Relaxed structures: amorphous Ge5Se54Te41

A learned potential made each cell by melting and quenching, and DFT then relaxed it at 0 K.

A cell of the glass, with its volume free (Ge5Se54Te41), relaxed in r2SCAN+rVV10:
100
Lattice="14.7762 0 0 0 14.7762 0 0 0 14.7762" pbc="T T T"
Se 3.04 1.585 0.195
Se 14 11.656 0.322
Te 1.011 13.544 0.255
Se 0.691 5.565 0.407
Te 14.14 3.15 0.551
Se 11.23 10.099 0.631
Se 7.537 4.68 0.76
Se 3.875 10.513 0.767
Se 7.288 8.807 0.919
Se 13.754 7.017 1.105
Se 5.005 13.893 1.429
Se 4.226 6.122 1.795
Te 9.086 7.191 1.822
Se 9.038 14.329 1.78
Se 8.456 12.064 1.853
Te 13.545 0.447 2.026
Te 1.777 3.055 2.121
Te 11.793 5.112 2.373
Ge 6.072 4.842 2.581
Te 0.55 9.654 2.557
Se 10.216 3.058 2.674
Se 10.745 8.923 2.73
Te 6.093 12.109 2.879
Te 2.064 11.948 2.996
Se 5.615 2.539 3.079
Ge 11.631 1.347 3.584
Se 2.409 1.061 3.686
Te 2.762 6.231 3.92
Se 9.966 14.432 3.97
Se 14.587 3.751 4.152
Se 2.332 8.672 4.319
Se 7.104 5.867 4.467
Se 3.878 2.631 4.752
Te 0.251 13.117 4.915
Se 12.131 10.954 4.958
Se 13.622 7.339 5.328
Te 8.16 2.081 5.456
Se 7.616 11.34 5.559
Se 6.722 14.744 5.708
Te 12.328 5.168 5.839
Te 5.34 8.74 5.754
Se 12.224 1.678 5.938
Te 11.359 8.714 5.936
Se 5.529 4.961 6.086
Se 14.29 10.968 6.062
Te 1.029 3.252 6.294
Se 5.45 11.172 6.521
Se 10.037 5.944 6.762
Ge 10.182 1.186 7.071
Se 2.796 14.514 7.144
Te 1.836 5.697 7.386
Se 7.069 7.95 7.443
Te 8.794 9.938 7.377
Se 9.852 13.687 7.478
Te 7.111 3.581 7.574
Se 2.1 11.06 7.674
Te 7.332 14.285 8.134
Se 3.583 4.295 8.481
Ge 1.513 13.169 8.69
Se 14.02 13.794 8.703
Te 4.433 0.655 8.907
Te 12.874 8.14 8.87
Se 10.165 2.539 9.077
Se 3.451 8.267 9.1
Se 9.878 5.818 9.189
Te 13.227 11.2 9.191
Se 1.333 9.479 9.282
Se 1.099 2.274 9.732
Te 13.448 1.715 10.022
Te 10.24 8.206 10.007
Se 4.555 13.21 10.184
Te 0.512 5.003 10.497
Se 6.415 10.415 10.48
Te 8.576 11.766 10.655
Te 9.062 1.091 10.899
Se 12.955 4.165 10.888
Se 2.326 13.163 10.938
Te 3.637 6.732 11.124
Te 14.024 7.482 11.328
Te 6.991 4.443 11.394
Te 7.294 8.238 11.495
Se 10.888 14.239 11.483
Se 12.451 11.196 11.62
Se 4.189 2.74 11.663
Se 9.192 5.135 12.421
Se 6.347 0.073 12.762
Te 1.879 2.305 12.803
Te 14.434 14.712 12.828
Se 4.295 8.265 13.03
Te 14.548 10.257 13.019
Se 10.453 3.219 13.259
Te 8.426 11.954 13.392
Te 5.488 3.806 13.71
Se 10.716 8.616 13.7
Ge 8.424 9.364 13.651
Te 11.862 0.117 13.931
Te 4.629 12.866 13.914
Se 6.906 1.613 14.327
Te 11.94 5.101 14.265
Te 2.249 8.782 14.688

A cell of the glass, with its volume free (Ge5Se54Te41), relaxed in r2SCAN+rVV10:
100
Lattice="14.9343 0 0 0 14.9343 0 0 0 14.9343" pbc="T T T"
Te 3.138 0.771 0.118
Te 1.291 13.692 0.153
Se 6.725 2.489 0.324
Te 11.081 6.464 0.299
Se 8.721 7.479 0.55
Se 10.664 3.956 0.664
Se 12.691 14.333 0.673
Te 4.951 4.247 0.916
Se 5.695 9.039 0.92
Se 2.565 6.419 1.213
Se 10.838 10.745 1.231
Se 2.185 10.269 1.391
Se 0.061 9.29 1.729
Te 10.264 13.739 1.733
Te 14.46 3.069 1.882
Ge 3.61 8.422 1.918
Se 4.809 0.189 1.992
Se 6.359 5.825 2.323
Se 7.554 12.558 2.309
Te 14.172 0.357 2.489
Se 9.604 1.195 2.655
Te 8.666 10.382 3.066
Te 12.405 6.605 3.211
Te 0.961 6.221 3.309
Se 9.685 4.426 3.627
Se 3.818 0.924 3.973
Te 14.428 11.966 4.1
Se 1.845 3.962 4.163
Te 7.207 4.235 4.195
Se 10.129 6.708 4.318
Se 3.973 8.348 4.279
Se 11.922 11.906 4.268
Se 4.65 10.609 4.432
Se 3.002 13.627 4.445
Te 12.937 3.431 4.836
Te 10.571 0.686 4.973
Se 6.884 10.61 5.148
Se 6.723 14.774 5.416
Se 13.658 5.844 5.508
Te 11.19 9.801 5.7
Te 8.925 13.51 5.764
Se 4.868 5.127 6.036
Se 14.823 8.684 6.118
Se 2.567 4.735 6.283
Te 14.751 2.099 6.401
Se 14.471 13.12 6.43
Te 7.935 1.973 6.584
Te 2.102 13.454 6.822
Te 7.17 8.189 6.92
Te 3.473 1.525 7.362
Se 3.028 9.809 7.409
Se 13.043 9.752 7.396
Se 10.194 3.602 7.513
Se 1.503 7.968 7.632
Te 5.677 3.329 7.803
Te 13.079 0.528 7.955
Se 7.126 12.123 8.433
Te 5.11 14.38 8.443
Te 10.238 6.24 8.557
Te 14.698 5.03 8.747
Te 7.287 6.279 9.022
Te 6.316 9.916 9.014
Te 10.668 12.672 9.312
Se 4.498 6.681 9.366
Se 10.597 8.778 9.497
Se 3.256 10.645 9.556
Se 1.308 12.054 9.645
Ge 10.521 2.883 9.722
Se 12.657 1.889 10.095
Se 12.986 12.027 10.218
Se 0.799 3.269 10.343
Se 3.13 3.274 10.299
Se 13.573 6.683 10.259
Se 9.042 1.202 10.559
Te 0.05 8.833 10.67
Se 10.583 4.964 10.922
Te 8.572 9.178 10.934
Te 4.488 14.476 11.139
Te 6.951 2.542 11.177
Te 9.158 11.893 11.421
Ge 2.124 13.438 11.432
Se 0.333 0.091 11.456
Ge 4.468 6.446 11.681
Se 3.937 4.184 12.331
Te 13.493 13.415 12.291
Se 5.925 10.826 12.415
Se 6.527 6.899 12.795
Se 3.132 8.092 12.832
Te 13.293 9.331 12.766
Se 13.682 4.408 13.144
Te 11.555 3.031 13.312
Se 2.309 12.068 13.371
Te 8.149 3.583 13.453
Ge 5.294 8.829 13.478
Se 9.541 14.298 14.214
Te 0.678 3.125 14.281
Te 9.657 9.519 14.25
Se 7.199 14.134 14.253
Te 14.47 7.742 14.678
Se 6.715 11.926 14.85

A cell of the glass, with its volume free (Ge5Se54Te41), relaxed in r2SCAN+rVV10:
100
Lattice="14.9059 0 0 0 14.9059 0 0 0 14.9059" pbc="T T T"
Se 5.452 7.262 0.119
Se 14.71 11.256 0.244
Se 5.821 12.588 0.342
Se 10.883 8.438 0.6
Te 1.877 6.175 0.749
Te 13.393 7.847 0.75
Se 0.16 13.397 1.085
Se 8.573 5.634 1.169
Se 2.093 2.176 1.507
Se 7.882 12.771 1.453
Se 12.251 0.96 1.806
Se 11.399 12.276 2.062
Te 8.151 1.759 2.416
Te 2.66 10.391 2.419
Te 4.871 1.688 2.453
Se 11.458 4.241 2.537
Ge 13.11 13.807 2.534
Se 5.232 4.459 2.702
Te 9.814 7.411 2.676
Ge 7.597 4.303 2.868
Se 5.996 7.241 3.017
Te 13.612 10.399 3.043
Te 13.637 2.81 3.113
Se 2.064 5.34 3.137
Se 1.081 1.162 3.352
Se 0.846 9.004 3.62
Te 2.769 12.852 3.593
Se 7.348 13.169 3.743
Se 9.371 9.921 3.783
Te 14.597 5.649 4.139
Te 6.113 10.843 4.443
Te 4.297 8.134 4.646
Se 4.201 1.062 4.678
Ge 10.543 3.865 4.656
Te 10.117 12.372 4.753
Se 13.754 13.859 4.87
Se 10.672 1.517 5.026
Se 8.429 4.93 4.994
Te 12.828 11.56 5.582
Se 4.327 12.217 5.564
Se 11.957 5.068 6.163
Se 11.297 8.778 6.219
Se 7.268 1.07 6.348
Te 0.31 2.008 6.258
Te 8.643 8.925 6.289
Te 2.955 4.666 6.426
Se 4.702 6.529 6.643
Te 0.693 6.227 6.697
Te 1.385 9.605 7.031
Ge 9.507 1.262 7.085
Te 9.137 11.873 7.408
Se 2.099 0.741 7.525
Se 1.638 12.051 7.828
Se 13.314 1.619 8.018
Ge 12.032 3.613 8.032
Te 10.758 14.078 8.056
Se 12.078 8.103 8.283
Te 6.123 1.749 8.504
Se 9.804 3.041 8.64
Te 14.247 12.85 8.637
Te 5.46 10.564 8.804
Se 8.659 8.007 8.907
Se 6.306 8.164 8.899
Se 2.235 8.265 9.042
Se 5.352 14.428 9.395
Te 2.319 1.954 9.833
Se 12.561 5.184 9.758
Te 11.844 10.213 10.036
Se 0.256 7.599 10.142
Te 7.482 13.264 10.459
Se 14.155 3.965 10.968
Te 2.26 14.37 11.037
Se 14.697 13.725 11.065
Se 5.043 11.43 11.199
Te 11.328 13.999 11.254
Te 14.277 9.643 11.506
Se 2.696 10.921 11.55
Se 9.884 11.899 11.519
Se 13.007 2.093 11.776
Se 10.912 8.438 11.814
Te 8.447 8.895 11.945
Se 8.411 4.056 11.977
Te 2.898 6.731 12.02
Se 5.149 2.613 12.1
Se 7.747 14.753 12.537
Se 5.414 6.561 12.684
Se 10.409 4.841 12.927
Te 2.709 3.189 13.065
Te 13.601 6.321 13.322
Te 2.331 9.12 13.313
Te 12.472 11.335 13.659
Se 12.077 13.841 13.794
Te 5.507 14.682 13.754
Te 11.701 2.826 13.875
Te 6.606 3.846 13.854
Te 1.963 0.737 14.095
Se 8.24 9.728 14.458
Te 0.049 4.287 14.649
Se 5.906 9.53 14.61
Se 8.405 2.129 14.834

A cell of the glass, with its volume free (Ge5Se54Te41), relaxed in r2SCAN+rVV10:
100
Lattice="14.7415 0 0 0 14.7415 0 0 0 14.7415" pbc="T T T"
Te 14.065 7.688 0.06
Te 0.808 10.154 0.089
Se 6.053 2.283 0.195
Te 8.527 2.897 0.418
Se 3.562 12.325 0.384
Te 11.44 5.815 0.858
Se 11.925 2.615 0.971
Se 4.471 8.746 0.953
Se 1.897 4.875 1.203
Se 11.715 8.357 1.165
Se 5.79 5.348 1.407
Se 6.864 12.718 1.477
Ge 3.527 10.587 2.049
Se 3.389 14.089 1.978
Se 13.092 13.461 2.39
Te 7.939 9.111 2.579
Se 1.182 10.416 2.601
Te 9.022 1.348 2.661
Ge 3.764 5.124 2.672
Se 12.322 11.21 2.812
Te 8.983 11.982 2.886
Se 7.227 6.389 2.953
Te 0.322 6.93 2.964
Se 0.008 2.691 3.197
Ge 5.315 13.323 3.21
Se 3.971 2.896 3.479
Te 13.484 4.767 3.929
Te 0.256 13.877 3.929
Se 3.432 6.995 4.102
Se 9.791 8.256 4.079
Se 4.59 11.193 4.091
Se 7.63 2.641 4.341
Te 9.635 4.306 4.547
Se 13.344 8.108 4.489
Se 5.724 0.224 4.751
Te 1.903 2.605 4.948
Te 11.591 2.305 5.237
Se 8.204 11.77 5.304
Te 5.686 7.14 5.392
Te 12.584 11.047 5.437
Se 11.614 13.464 5.674
Se 13.571 0 6.043
Te 8.025 14.163 6.411
Te 8.623 8.228 6.518
Se 14.657 8.494 6.53
Se 2.408 12.17 6.591
Se 4.285 4.329 6.879
Te 1.042 6.291 6.97
Se 9.823 4.933 7.063
Se 4.154 8.197 7.342
Se 4.773 12.306 7.365
Se 13.698 4.887 7.63
Se 10.835 2.792 7.676
Se 7.032 2.009 7.763
Te 3.853 2.042 7.951
Te 10.907 7.773 8.017
Se 1.197 1.832 8.145
Se 1.311 13.06 8.415
Te 10.149 13.932 8.364
Se 5.982 4.805 8.496
Te 12.896 11.317 8.679
Se 4.818 13.87 9.014
Ge 0.16 3.678 9.261
Se 7.363 8.162 9.438
Se 14.654 9.564 9.397
Te 5.062 7.1 9.453
Se 10.966 9.858 9.524
Ge 7.673 1.54 9.967
Se 1.631 5.3 10.247
Te 1.925 11.082 10.152
Te 5.962 10.539 10.288
Se 8.515 14.121 10.416
Te 8.465 5.333 10.477
Se 13.267 2.595 10.643
Se 9.384 2.962 10.874
Te 14.548 0.323 10.997
Se 5.599 1.785 11.147
Se 4.491 12.652 11.085
Se 2.349 1.379 11.29
Te 11.948 13.677 11.445
Te 12.946 5.901 11.736
Se 2.55 8.807 12.012
Te 8.127 11.149 12.248
Se 1.036 12.512 12.16
Se 6.678 5.624 12.262
Se 13.44 8.332 12.27
Te 2.122 4.117 12.5
Te 9.434 8.709 12.537
Se 10.74 5.725 13.06
Te 4.746 9.59 13.129
Te 5.959 0.391 13.243
Te 13.332 11.936 13.225
Te 11.4 0.967 13.431
Te 2.65 0.811 13.77
Te 2.264 6.614 13.943
Te 7.779 7.172 14.072
Te 14.592 0.836 14.346
Te 10.374 11.799 14.308
Se 13.788 3.263 14.399
Se 9.653 14.255 14.635

A cell of the glass, with its volume free (Ge5Se54Te41), relaxed in r2SCAN+rVV10:
100
Lattice="14.8637 0 0 0 14.8637 0 0 0 14.8637" pbc="T T T"
Se 9.584 2.518 0.013
Se 1.841 8.097 0.431
Se 0.237 1.797 0.471
Ge 7.48 3.478 0.545
Se 4.476 11.876 0.737
Se 5.874 1.772 1.057
Te 13.137 3.965 1.157
Se 9.75 8.979 1.441
Te 6.11 10.129 1.493
Te 11.794 0.081 1.832
Se 0.236 5.284 2.068
Se 3.003 2.852 2.22
Se 1.996 9.679 2.196
Te 12.584 12.191 2.187
Se 13.448 8.815 2.283
Te 0.613 14.588 2.296
Se 11.218 5.283 2.415
Se 7.82 4.731 2.569
Ge 11.346 7.632 2.613
Te 8.71 12.755 2.569
Se 2.865 0.666 3.174
Te 5.45 5.461 3.425
Se 1.323 3.858 3.606
Se 3.635 8.833 3.648
Se 1.93 12.706 3.786
Te 6.462 12.318 4.148
Se 9.622 14.645 4.059
Te 5.93 0.493 4.448
Se 2.654 6.848 4.453
Se 13.916 9.348 4.531
Se 13.288 2.911 4.828
Te 7.04 7.306 4.849
Se 10.005 10.012 4.828
Se 10.722 7.805 4.918
Te 14.147 0.004 5.348
Te 12.153 11.432 5.29
Te 5.636 3.113 5.538
Se 0.441 12.564 5.601
Te 13.864 6.66 5.722
Se 11.13 2.514 5.801
Se 10.457 4.713 6.093
Te 2.99 2.585 6.341
Te 10.106 13.395 6.285
Se 14.38 4.098 6.518
Se 1.346 7.184 6.472
Te 4.377 11.609 6.675
Te 3.93 14.445 6.696
Te 7.125 12.239 6.977
Te 5.896 8.526 7.145
Se 0.417 1.1 7.506
Te 4.353 6.173 7.757
Se 12.234 8.947 8.007
Se 1.714 14.238 8.277
Se 7.684 5.058 8.422
Te 11.539 4.96 8.516
Se 6.505 1.356 8.581
Se 3.013 3.659 8.61
Te 10.291 7.403 8.829
Se 13.509 12.619 8.752
Te 11.209 11.22 8.912
Te 8.665 2.75 8.999
Se 2.772 9.804 9.277
Se 8.567 9.919 9.884
Te 5.181 9.45 10.232
Te 6.463 12.062 10.216
Se 4.223 13.448 10.203
Te 5 2.385 10.379
Se 7.286 6.173 10.419
Te 9.613 13.806 10.447
Te 1.065 6.191 10.501
Te 4.62 6.236 10.485
Te 0.89 8.964 10.73
Te 11.804 0.759 10.779
Se 13.661 13.792 10.755
Se 13.756 2.999 11.254
Se 12.043 10.393 11.474
Te 11.864 4.538 11.63
Ge 9.797 9.729 11.89
Se 6.585 1.103 12.204
Te 9.222 2.783 12.283
Se 1.567 12.046 12.33
Ge 3.678 13.198 12.465
Se 9.944 7.398 12.557
Se 0.602 5.785 12.991
Te 13.095 6.717 13.11
Se 3.431 3.399 13.181
Te 9.825 13.263 13.179
Se 6.866 4.774 13.477
Te 3.335 9.085 13.483
Se 5.548 12.169 13.466
Se 8.698 11.025 13.584
Se 3.009 0.147 13.824
Ge 4.882 1.604 13.778
Se 12.716 9.764 13.885
Te 13.189 12.224 14.204
Te 4.53 5.478 14.3
Se 5.629 8.39 14.327
Se 13.177 0.679 14.54
Se 0.9 12.095 14.613
Te 8.751 7.204 14.837

A cell of the glass, with its volume free (Ge5Se54Te41), relaxed in r2SCAN+rVV10:
100
Lattice="14.9032 0 0 0 14.9032 0 0 0 14.9032" pbc="T T T"
Te 13.809 4.766 0.057
Te 4.471 7.327 0.172
Se 6.946 7.954 0.249
Te 3.396 3.594 0.392
Se 11.808 6.462 0.496
Te 13.674 12.545 0.56
Se 9.999 12.237 0.962
Se 2.192 10.684 1.224
Te 10.306 14.82 1.202
Se 11.269 3 1.445
Te 5.85 3.976 1.772
Se 0.666 7.166 2.051
Ge 5.534 12.366 2.257
Se 1.908 2.598 2.425
Se 7.002 14.221 2.495
Se 6.973 10.511 2.62
Ge 2.089 8.915 2.809
Ge 8.482 12.353 2.754
Se 12.678 11.941 2.973
Te 13.115 2.161 3.109
Te 9.826 4.339 3.146
Te 3.035 14.852 3.213
Se 10.216 8.11 3.278
Se 4.334 8.211 3.335
Se 3.794 12.356 3.818
Se 8.377 2.445 3.891
Te 2.374 4.721 3.869
Te 12.794 8.46 3.937
Te 0.03 12.286 3.992
Se 11.82 0.271 4.139
Te 5.029 4.213 4.39
Se 9.512 12.448 4.893
Te 0.814 9.669 4.951
Se 9 8.127 5.283
Se 3.769 1.048 5.406
Te 13.657 5.795 5.569
Se 4.174 8.254 5.707
Te 9.838 1.223 5.822
Se 11.976 10.115 5.799
Te 14.741 1.12 5.931
Se 2.146 7.08 5.911
Se 7.569 13.098 6.101
Se 9.544 6.063 6.288
Se 6.378 11.123 6.33
Se 2.057 0.247 6.844
Se 10.917 3.09 6.865
Te 6.807 2.072 7.269
Te 14.59 3.56 7.279
Te 11.781 6.445 7.485
Se 12.81 13.603 7.532
Se 13.218 9.744 7.738
Te 2.618 4.648 7.927
Se 6.517 5.825 7.885
Se 7.664 10.003 7.959
Te 0.114 11.712 7.971
Se 2.33 10.291 8.358
Te 10.862 12.217 8.428
Se 5.785 0.097 8.524
Se 9.916 14.602 8.915
Se 7.385 3.924 8.978
Se 4.473 6.205 8.964
Te 0.547 6.955 9.364
Te 5.776 9.509 9.684
Te 13.803 0.006 9.82
Se 2.752 2.822 9.837
Ge 7.735 14.568 9.879
Te 1.482 13.973 10.1
Te 12.08 3.328 10.329
Ge 1.715 10.005 10.602
Se 14.481 8.976 10.719
Te 8 8.205 11.003
Te 4.984 12.297 11.085
Se 7.537 12.557 11.063
Se 7.758 1.66 11.152
Se 0.291 5.35 11.356
Se 3.379 8.404 11.409
Se 10.217 10.798 11.383
Se 10.969 7.014 11.542
Te 2.67 4.443 11.788
Se 1.644 12.08 11.876
Te 14.154 2.148 11.975
Se 4.578 14.782 11.965
Te 10.498 4.471 12.243
Te 10.126 1.357 12.327
Te 6.402 5.348 12.372
Se 11.082 12.697 12.412
Se 8.533 9.783 12.876
Se 13.26 11.966 12.853
Se 5.375 3.229 13.346
Se 1.872 1.966 13.555
Te 11.96 8.194 13.645
Se 3.385 9.178 13.696
Te 12.704 0.924 14.024
Se 7.936 5.929 14.288
Se 8.627 0.665 14.351
Te 0.779 6.65 14.357
Te 4.398 14.626 14.482
Te 0.062 10.157 14.803
Se 5.09 12.203 14.779
Te 1.555 14.656 14.87
